Relaxed structures from a DFT study of these cases:
- Re (P63/mmc)
- pseudomorphic Re on Ir(100)

They can include metastable forms and reference structures, such as a clean host or a free molecule. Learned potentials proposed many of the starting structures, and made any amorphous part.

Whole layers (Ir9Re), relaxed in r2SCAN+rVV10 with the first 2 atoms held:
10
Lattice="2.7111 0 0 0 2.7111 0 0 0 37.3" pbc="T T F"
Ir 0 0 2
Ir 1.355 1.355 3.917
Ir 0 0 5.828
Ir 1.355 1.355 7.756
Ir 0 0 9.666
Ir 1.355 1.355 11.584
Ir 0 0 13.51
Ir 1.355 1.355 15.383
Ir 0 0 17.413
Re 1.355 1.355 19.222

Whole layers (Ir9Re), relaxed in PBEsol with the first 2 atoms held:
10
Lattice="2.7085 0 0 0 2.7085 0 0 0 37.2649" pbc="T T F"
Ir 0 0 1.998
Ir 1.354 1.354 3.913
Ir 0 0 5.821
Ir 1.354 1.354 7.748
Ir 0 0 9.658
Ir 1.354 1.354 11.573
Ir 0 0 13.497
Ir 1.354 1.354 15.37
Ir 0 0 17.393
Re 1.354 1.354 19.2

Whole layers (Ir9Re), relaxed in rev-vdW-DF2 with the first 2 atoms held:
10
Lattice="2.7288 0 0 0 2.7288 0 0 0 37.5443" pbc="T T F"
Ir 0 0 2.013
Ir 1.364 1.364 3.943
Ir 0 0 5.865
Ir 1.364 1.364 7.806
Ir 0 0 9.73
Ir 1.364 1.364 11.659
Ir 0 0 13.598
Ir 1.364 1.364 15.485
Ir 0 0 17.525
Re 1.364 1.364 19.342

Whole layers (Ir9Re), relaxed in RPBE with the first 2 atoms held:
10
Lattice="2.7481 0 0 0 2.7481 0 0 0 37.8099" pbc="T T F"
Ir 0 0 2.027
Ir 1.374 1.374 3.97
Ir 0 0 5.905
Ir 1.374 1.374 7.861
Ir 0 0 9.798
Ir 1.374 1.374 11.742
Ir 0 0 13.695
Ir 1.374 1.374 15.592
Ir 0 0 17.656
Re 1.374 1.374 19.476

Whole layers (Ir9Re2), relaxed in PBEsol with the first 2 atoms held:
11
Lattice="2.7085 0 0 0 2.7085 0 0 0 37.2649" pbc="T T F"
Ir 0 0 1.998
Ir 1.354 1.354 3.913
Ir 2.707 2.707 5.821
Ir 1.351 1.351 7.75
Ir 2.704 2.704 9.658
Ir 1.348 1.348 11.572
Ir 2.701 2.701 13.492
Ir 1.346 1.346 15.393
Ir 2.699 2.699 17.339
Re 1.344 1.344 19.267
Re 2.698 2.698 21.117

Whole layers (Ir9Re2), relaxed in rev-vdW-DF2 with the first 2 atoms held:
11
Lattice="2.7288 0 0 0 2.7288 0 0 0 37.5443" pbc="T T F"
Ir 0 0 2.013
Ir 1.364 1.364 3.943
Ir 0 0 5.864
Ir 1.365 1.365 7.807
Ir 0 0 9.73
Ir 1.365 1.365 11.658
Ir 0 0 13.592
Ir 1.365 1.365 15.508
Ir 0 0 17.469
Re 1.365 1.365 19.411
Re 0 0 21.265

Whole layers (Ir9Re2), relaxed in RPBE with the first 2 atoms held:
11
Lattice="2.7481 0 0 0 2.7481 0 0 0 37.8099" pbc="T T F"
Ir 0 0 2.027
Ir 1.374 1.374 3.97
Ir 0 0 5.903
Ir 1.375 1.375 7.86
Ir 0.001 0.001 9.794
Ir 1.375 1.375 11.735
Ir 0.001 0.001 13.683
Ir 1.375 1.375 15.611
Ir 0.001 0.001 17.586
Re 1.375 1.375 19.544
Re 0.001 0.001 21.398

Whole layers (Ir9Re2), relaxed in r2SCAN+rVV10 with the first 2 atoms held:
11
Lattice="2.7111 0 0 0 2.7111 0 0 0 37.3" pbc="T T F"
Ir 0 0 2
Ir 1.355 1.355 3.917
Ir 0 0 5.828
Ir 1.356 1.356 7.759
Ir 0.001 0.001 9.668
Ir 1.357 1.357 11.584
Ir 0.002 0.002 13.507
Ir 1.357 1.357 15.41
Ir 0.002 0.002 17.358
Re 1.358 1.358 19.291
Re 0.002 0.002 21.137

Whole layers (Ir9Re2), relaxed in r2SCAN+rVV10 with the first 2 atoms held:
11
Lattice="2.7111 0 0 0 2.7111 0 0 0 37.3" pbc="T T F"
Ir 0 0 2
Ir 1.355 1.355 3.917
Ir 0.002 0 5.829
Ir 1.359 1.355 7.759
Ir 0.005 0 9.669
Ir 1.362 1.355 11.587
Ir 0.007 0 13.511
Ir 1.364 1.355 15.395
Ir 0.009 0 17.404
Re 1.364 1.355 19.248
Re 0.008 1.355 21.437

Whole layers (Ir9Re2), relaxed in r2SCAN+rVV10 with the first 2 atoms held:
11
Lattice="2.7111 0 0 0 2.7111 0 0 0 37.3" pbc="T T F"
Ir 0 0 2
Ir 1.355 1.355 3.917
Ir 2.708 0 5.83
Ir 1.35 1.355 7.761
Ir 2.703 0 9.671
Ir 1.345 1.355 11.587
Ir 2.698 0 13.507
Ir 1.34 1.355 15.432
Ir 2.695 0 17.326
Re 1.339 0 19.573
Re 2.694 1.355 21.326

Whole layers (Ir9Re2), relaxed in r2SCAN+rVV10 with the first 2 atoms held:
11
Lattice="2.7111 0 0 0 2.7111 0 0 0 37.3" pbc="T T F"
Ir 0 0 2
Ir 1.355 1.355 3.917
Ir 2.711 0 5.829
Ir 1.355 1.355 7.758
Ir 2.71 0 9.67
Ir 1.355 1.355 11.585
Ir 2.71 0 13.504
Ir 1.354 1.355 15.426
Ir 2.71 0 17.325
Re 1.355 0 19.557
Re 2.71 0 21.751

Whole layers (Ir9Re3), relaxed in PBEsol with the first 2 atoms held:
12
Lattice="2.7085 0 0 0 2.7085 0 0 0 37.2649" pbc="T T F"
Ir 0 0 1.998
Ir 1.354 1.354 3.913
Ir 0.001 0.001 5.821
Ir 1.357 1.357 7.748
Ir 0.003 0.003 9.658
Ir 1.358 1.358 11.574
Ir 0.005 0.005 13.493
Ir 1.359 1.359 15.383
Ir 0.006 0.006 17.365
Re 1.36 1.36 19.25
Re 0.006 0.006 21.242
Re 1.36 1.36 23.08

Whole layers (Ir9Re3), relaxed in rev-vdW-DF2 with the first 2 atoms held:
12
Lattice="2.7288 0 0 0 2.7288 0 0 0 37.5443" pbc="T T F"
Ir 0 0 2.013
Ir 1.364 1.364 3.943
Ir 2.727 2.727 5.864
Ir 1.361 1.361 7.806
Ir 2.724 2.724 9.73
Ir 1.358 1.358 11.659
Ir 2.721 2.721 13.593
Ir 1.356 1.356 15.497
Ir 2.719 2.719 17.496
Re 1.354 1.354 19.39
Re 2.717 2.717 21.39
Re 1.353 1.353 23.236

Whole layers (Ir9Re3), relaxed in RPBE with the first 2 atoms held:
12
Lattice="2.7481 0 0 0 2.7481 0 0 0 37.8099" pbc="T T F"
Ir 0 0 2.027
Ir 1.374 1.374 3.97
Ir 0 0 5.904
Ir 1.374 1.374 7.86
Ir 0 0 9.797
Ir 1.374 1.374 11.74
Ir 0 0 13.688
Ir 1.374 1.374 15.603
Ir 2.748 2.748 17.622
Re 1.373 1.373 19.524
Re 2.747 2.747 21.543
Re 1.373 1.373 23.392

Whole layers (Ir9Re3), relaxed in r2SCAN+rVV10 with the first 2 atoms held:
12
Lattice="2.7111 0 0 0 2.7111 0 0 0 37.3" pbc="T T F"
Ir 0 0 2
Ir 1.355 1.355 3.917
Ir 0.001 0 5.828
Ir 1.357 1.355 7.757
Ir 0.002 0 9.667
Ir 1.358 1.355 11.585
Ir 0.002 0 13.511
Ir 1.358 1.355 15.387
Ir 0.003 0 17.417
Re 1.358 1.355 19.241
Re 0.003 1.355 21.517
Re 1.359 1.355 23.692

Whole layers (Ir9Re3), relaxed in r2SCAN+rVV10 with the first 2 atoms held:
12
Lattice="2.7111 0 0 0 2.7111 0 0 0 37.3" pbc="T T F"
Ir 0 0 2
Ir 1.355 1.355 3.917
Ir 0.001 2.71 5.828
Ir 1.357 1.353 7.758
Ir 0.001 2.708 9.668
Ir 1.357 1.352 11.586
Ir 0.002 2.708 13.508
Ir 1.358 1.352 15.398
Ir 0.003 2.708 17.386
Re 1.358 1.352 19.27
Re 0.003 2.707 21.27
Re 1.358 1.352 23.108

Whole layers (Ir9Re3), relaxed in r2SCAN+rVV10 with the first 2 atoms held:
12
Lattice="2.7111 0 0 0 2.7111 0 0 0 37.3" pbc="T T F"
Ir 0 0 2
Ir 1.355 1.355 3.917
Ir 0 0 5.829
Ir 1.356 1.355 7.758
Ir 0 0 9.668
Ir 1.356 1.355 11.583
Ir 0 0 13.502
Ir 1.356 1.355 15.425
Ir 0.001 0 17.322
Re 1.356 0 19.566
Re 0.001 1.355 21.4
Re 1.356 1.355 23.61

Whole layers (Ir9Re3), relaxed in r2SCAN+rVV10 with the first 2 atoms held:
12
Lattice="2.7111 0 0 0 2.7111 0 0 0 37.3" pbc="T T F"
Ir 0 0 2
Ir 1.355 1.355 3.917
Ir 2.71 0 5.829
Ir 1.353 1.355 7.757
Ir 2.708 0 9.668
Ir 1.351 1.355 11.583
Ir 2.706 0 13.503
Ir 1.349 1.355 15.419
Ir 2.704 0 17.323
Re 1.347 0 19.568
Re 2.702 0 21.845
Re 1.346 1.355 23.61

Whole layers (Ir9Re3), relaxed in r2SCAN+rVV10 with the first 2 atoms held:
12
Lattice="2.7111 0 0 0 2.7111 0 0 0 37.3" pbc="T T F"
Ir 0 0 2
Ir 1.355 1.355 3.917
Ir 0.001 0 5.827
Ir 1.358 1.355 7.754
Ir 0.003 0 9.664
Ir 1.36 1.355 11.578
Ir 0.005 0 13.496
Ir 1.36 1.355 15.41
Ir 0.005 0 17.322
Re 1.361 0 19.531
Re 0.004 0 21.823
Re 1.36 0 23.982

Whole layers (Ir9Re), relaxed in r2SCAN+rVV10 with the first 2 atoms held:
10
Lattice="2.7111 0 0 0 2.7111 0 0 0 37.3" pbc="T T F"
Ir 0 0 2
Ir 1.355 1.355 3.917
Ir 0 0 5.828
Ir 1.355 1.355 7.756
Ir 0 0 9.671
Ir 1.355 1.355 11.592
Ir 0 0 13.481
Ir 1.355 1.355 15.466
Re 0 0 17.376
Ir 1.355 1.355 19.153

Whole layers (Ir9Re), relaxed in PBEsol with the first 2 atoms held:
10
Lattice="2.7085 0 0 0 2.7085 0 0 0 37.2649" pbc="T T F"
Ir 0 0 1.998
Ir 1.354 1.354 3.913
Ir 0 0 5.821
Ir 1.354 1.354 7.747
Ir 0 0 9.66
Ir 1.354 1.354 11.578
Ir 0 0 13.466
Ir 1.354 1.354 15.447
Re 0 0 17.354
Ir 1.354 1.354 19.131

Whole layers (Ir9Re), relaxed in rev-vdW-DF2 with the first 2 atoms held:
10
Lattice="2.7288 0 0 0 2.7288 0 0 0 37.5443" pbc="T T F"
Ir 0 0 2.013
Ir 1.364 1.364 3.943
Ir 0 0 5.865
Ir 1.364 1.364 7.805
Ir 0 0 9.733
Ir 1.364 1.364 11.666
Ir 0 0 13.567
Ir 1.364 1.364 15.566
Re 0 0 17.482
Ir 1.364 1.364 19.27

Whole layers (Ir9Re), relaxed in RPBE with the first 2 atoms held:
10
Lattice="2.7481 0 0 0 2.7481 0 0 0 37.8099" pbc="T T F"
Ir 0 0 2.027
Ir 1.374 1.374 3.97
Ir 0 0 5.905
Ir 1.374 1.374 7.86
Ir 0 0 9.801
Ir 1.374 1.374 11.747
Ir 0 0 13.66
Ir 1.374 1.374 15.678
Re 0 0 17.605
Ir 1.374 1.374 19.4
